Relaxed surfaces of OsSi (Pm-3m)

Miller indices refer to the conventional cell with roughly a = 2.9 Å. A slab's termination, or an adsorbate's site, needn't be the most stable one. Unless it was free, the lattice is the bulk crystal's, which may come from another functional.

A (110) slab (8 Os and 8 Si atoms), relaxed in r2SCAN:
16
Lattice="2.9357 0 0 0 4.1518 0 0 0 28.9111" pbc="T T F"
Si 1.468 0 7.132
Os 0 2.076 7.284
Si 1.468 2.076 9.229
Os 0 0 9.317
Si 1.468 0 11.336
Os 0 2.076 11.355
Os 0 0 13.424
Si 1.468 2.076 13.413
Si 1.468 0 15.499
Os 0 2.076 15.487
Os 0 0 17.556
Si 1.468 2.076 17.575
Os 0 2.076 19.594
Si 1.468 0 19.682
Os 0 0 21.627
Si 1.468 2.076 21.779

A (100) slab (10 Os and 10 Si atoms), relaxed in r2SCAN:
20
Lattice="4.1518 0 0 0 4.1518 0 0 0 29.0587" pbc="T T F"
Si 2.076 0 7.503
Os 0 0 8.721
Os 2.076 2.076 8.721
Si 0 2.076 9.959
Si 2.076 0 10.161
Os 0 0 11.621
Os 2.076 2.076 11.621
Si 0 2.076 13.029
Si 2.076 0 13.072
Os 0 0 14.529
Os 2.076 2.076 14.529
Si 2.076 0 16.03
Si 0 2.076 15.986
Os 0 0 17.437
Os 2.076 2.076 17.437
Si 0 2.076 18.898
Si 2.076 0 19.1
Os 0 0 20.338
Os 2.076 2.076 20.338
Si 0 2.076 21.556

A (210) slab (24 Os and 24 Si atoms), relaxed in r2SCAN:
48
Lattice="5.8715 0 0 0 6.5645 0 0 0 30.1348" pbc="T T F"
Si 1.468 6.157 7.393
Os 2.98 1.353 8.021
Os 5.827 1.353 8.021
Si 4.404 3.335 8.439
Si 1.468 3.176 8.495
Os 0.019 5.149 9.147
Os 2.917 5.149 9.147
Si 4.404 0.558 9.761
Si 1.468 0.676 9.811
Os 2.938 2.623 10.566
Os 5.869 2.623 10.566
Si 1.468 4.571 11.049
Si 4.404 4.558 11.119
Os 2.937 6.536 11.763
Os 5.871 6.536 11.763
Si 1.468 1.967 12.44
Si 4.404 1.952 12.435
Os 0.001 3.954 13.137
Os 2.935 3.954 13.137
Si 1.468 5.896 13.749
Si 4.404 5.899 13.752
Os 0 1.297 14.386
Os 2.936 1.297 14.386
Si 1.468 3.283 15.074
Si 4.404 3.282 15.061
Os 0 5.268 15.749
Os 2.936 5.268 15.749
Si 1.468 0.665 16.383
Si 4.404 0.669 16.386
Os 2.937 2.611 16.998
Os 5.87 2.611 16.998
Si 1.468 4.612 17.699
Si 4.404 4.597 17.695
Os 0.001 0.029 18.372
Os 2.935 0.029 18.372
Si 1.468 2.006 19.016
Si 4.404 1.994 19.086
Os 0.002 3.942 19.569
Os 2.934 3.942 19.569
Si 4.404 5.889 20.324
Si 1.468 6.006 20.374
Os 2.955 1.415 20.988
Os 5.852 1.415 20.988
Si 4.404 3.388 21.64
Si 1.468 3.229 21.696
Os 0.045 5.212 22.114
Os 2.891 5.212 22.114
Si 4.404 0.408 22.742

A (211) slab (26 Os and 26 Si atoms), relaxed in r2SCAN:
52
Lattice="5.0848 0 0 0 8.3035 0 0 0 29.9606" pbc="T T F"
Si 0.814 0.002 7.263
Os 3.417 8.302 7.399
Si 4.212 2.045 8.404
Si 4.208 6.258 8.411
Os 1.673 2.006 8.497
Os 1.672 6.296 8.499
Si 2.673 4.151 8.604
Os 4.938 4.151 9.502
Si 2.518 -0.001 9.636
Os 5.057 0 9.702
Si 0.84 2.128 10.757
Si 0.839 6.176 10.761
Os 3.394 2.051 10.873
Os 3.394 6.252 10.878
Si 4.188 4.151 11.857
Os 1.62 4.154 12.035
Os 1.659 8.301 12.009
Si 4.204 8.302 12.001
Si 2.518 2.076 13.184
Os 5.079 2.068 13.224
Si 2.514 6.228 13.203
Os 5.079 6.235 13.233
Os 3.382 4.156 14.35
Si 0.838 4.154 14.355
Si 0.834 8.301 14.383
Os 3.368 8.299 14.38
Os 1.717 2.08 15.581
Si 4.251 2.079 15.578
Os 1.703 6.223 15.611
Si 4.247 6.225 15.606
Os 0.006 0.008 16.737
Os 0.006 4.144 16.728
Si 2.567 0 16.777
Si 2.571 4.152 16.758
Os 3.465 6.226 17.926
Si 0.881 2.077 17.96
Os 3.426 2.079 17.952
Si 0.897 6.228 18.103
Os 1.691 0.025 19.088
Os 1.69 4.128 19.082
Si 4.246 4.204 19.199
Si 4.245 8.251 19.204
Os 0.028 2.076 20.259
Si 2.567 2.076 20.324
Os 0.147 6.228 20.458
Si 2.412 6.228 21.357
Os 3.412 0.07 21.464
Os 3.413 4.083 21.461
Si 0.873 0.031 21.557
Si 0.876 4.122 21.55
Os 1.668 2.078 22.561
Si 4.27 2.074 22.697
